Relaxed structures: P-4m2 InGaSb2(112) [zincblende (110)] on Immm Na2PtO2(001)

1 cell of InGaSb2(112) on 4 of Na2PtO2(001), with [1-10] along [100]; the film is strained by +1.3% and −0.2% in the plane and −0.2% along its normal. The learned potential PET-MAD placed the film on the substrate, for up to three pairs of terminations. DFT then relaxed up to 6 Å on each side of the interface, with the rest of the substrate held and the rest of the film rigid, and the same atoms of each slab alone.

The interface (10 Ga, 10 In, 32 Na, 32 O, 16 Pt and 20 Sb atoms), relaxed in r2SCAN+rVV10:
120
Lattice="6.2719 0 0 0 9.0776 0 0 0 53.76" pbc="T T F"
Na 3.135 0.01 6.824
Na 6.271 0.01 6.824
Na 3.135 4.548 6.824
Na 6.271 4.548 6.824
O 0.005 2.278 6.994
O 3.141 2.278 6.994
O 0.005 6.817 6.994
O 3.141 6.817 6.994
Pt 1.572 2.269 8.294
Pt 4.708 2.269 8.294
Pt 1.572 6.808 8.294
Pt 4.708 6.808 8.294
O 0.005 2.271 9.627
O 3.141 2.271 9.627
O 0.005 6.81 9.627
O 3.141 6.81 9.627
Na 3.133 0.001 10.012
Na 6.269 0.001 10.012
Na 3.133 4.54 10.012
Na 6.269 4.54 10.012
Na 1.574 2.269 11.36
Na 4.71 2.269 11.36
Na 1.574 6.808 11.36
Na 4.71 6.808 11.36
O 1.568 0 11.714
O 4.704 0 11.714
O 1.568 4.539 11.714
O 4.704 4.539 11.714
Pt 0 0 13.039
Pt 3.136 0 13.039
Pt 0 4.539 13.039
Pt 3.136 4.539 13.039
O 1.568 0 14.364
O 4.704 0 14.364
O 1.568 4.539 14.364
O 4.704 4.539 14.364
Na 1.568 2.269 14.685
Na 4.704 2.269 14.685
Na 1.568 6.808 14.685
Na 4.704 6.808 14.685
Na 0 0 16.069
Na 3.136 0 16.069
Na 0 4.539 16.069
Na 3.136 4.539 16.069
O 0 2.269 16.39
O 3.136 2.269 16.39
O 0 6.808 16.39
O 3.136 6.808 16.39
Pt 1.568 2.269 17.715
Pt 4.704 2.269 17.715
Pt 1.568 6.808 17.715
Pt 4.704 6.808 17.715
O 3.139 2.244 19.033
O 6.27 2.244 19.031
O 3.139 6.834 19.032
O 6.268 6.834 19.031
Na 3.129 4.539 19.322
Na 6.259 4.539 19.314
Na 0.006 0.001 19.451
Na 3.136 0.001 19.457
Na 1.569 2.282 20.72
Na 1.567 6.798 20.704
Na 4.709 2.285 20.765
Na 4.706 6.792 20.772
O 1.541 4.541 20.988
O 4.702 4.539 20.991
O 1.558 0.002 21.231
O 4.721 9.075 21.239
Pt 3.124 4.538 22.31
Pt 6.251 4.539 22.331
Pt 3.154 0.004 22.56
Pt 6.257 0.007 22.582
O 1.578 4.542 23.619
O 4.668 4.541 23.601
Na 1.48 6.757 23.692
Na 1.421 2.343 23.768
O 1.609 0.019 23.931
O 4.686 0 23.863
Na 4.526 2.333 24.051
Na 4.566 6.744 24.099
In 1.439 0 26.223
Sb 0.206 6.559 26.409
Sb 6.262 2.408 26.488
Ga 1.551 4.428 27.042
Sb 3.292 0.076 28.546
Sb 3.558 4.407 28.703
In 4.946 6.893 28.722
Ga 4.987 2.118 28.785
Sb 0.317 2.138 30.89
In 1.804 4.535 30.919
Ga 1.888 9.045 30.863
Sb 0.275 6.901 31.009
Sb 3.413 8.987 33.081
In 4.958 2.263 33.154
Sb 3.414 4.617 33.225
Ga 4.977 6.803 33.152
Sb 0.277 6.754 35.318
In 1.822 0.03 35.391
Ga 1.841 4.57 35.389
Sb 0.278 2.385 35.462
Ga 4.977 2.338 37.626
Sb 3.413 4.522 37.554
In 4.958 6.875 37.628
Sb 3.414 0.152 37.699
Sb 0.277 2.289 39.791
Ga 1.841 0.105 39.862
In 1.822 4.642 39.864
Sb 0.278 6.997 39.935
Sb 3.413 0.056 42.028
In 4.958 2.41 42.101
Ga 4.977 6.95 42.099
Sb 3.414 4.764 42.172
Sb 0.319 6.887 44.236
In 1.904 0.153 44.436
Sb 0.334 2.504 44.376
Ga 1.874 4.701 44.381
Ga 4.535 2.464 45.997
In 4.492 6.947 46.07
Sb 3.126 4.578 46.743
Sb 3.326 0.293 46.901

The strained slab of P-4m2 InGaSb2(112) [zincblende (110)] alone (10 Ga, 10 In and 20 Sb atoms), relaxed in r2SCAN+rVV10:
40
Lattice="6.2719 0 0 0 9.0776 0 0 0 34.56" pbc="T T F"
Sb 0.163 6.635 6.885
Sb 6.213 2.348 7.042
In 1.315 9.067 7.727
Ga 1.356 4.456 7.794
In 4.979 6.772 9.328
Ga 4.971 2.225 9.41
Sb 3.419 4.416 9.425
Sb 3.411 0.044 9.566
Sb 0.251 2.175 11.611
In 1.784 4.542 11.712
Sb 0.217 6.883 11.737
Ga 1.803 9.052 11.71
In 4.934 2.27 13.928
Ga 4.953 6.81 13.926
Sb 3.389 8.994 13.855
Sb 3.389 4.625 13.999
Sb 0.253 6.761 16.091
In 1.798 0.037 16.165
Sb 0.253 2.392 16.235
Ga 1.817 4.578 16.163
Sb 3.389 4.529 18.328
Ga 4.953 2.345 18.399
In 4.934 6.882 18.401
Sb 3.389 0.159 18.472
Ga 1.817 0.112 20.636
Sb 0.253 2.296 20.564
In 1.798 4.65 20.638
Sb 0.253 7.004 20.709
Sb 3.389 0.063 22.801
In 4.934 2.417 22.874
Sb 3.389 4.771 22.945
Ga 4.953 6.957 22.872
Sb 0.295 6.894 25.01
Sb 0.309 2.511 25.149
In 1.879 0.161 25.21
Ga 1.85 4.708 25.154
Ga 4.511 2.471 26.771
In 4.468 6.955 26.844
Sb 3.101 4.585 27.517
Sb 3.302 0.301 27.675
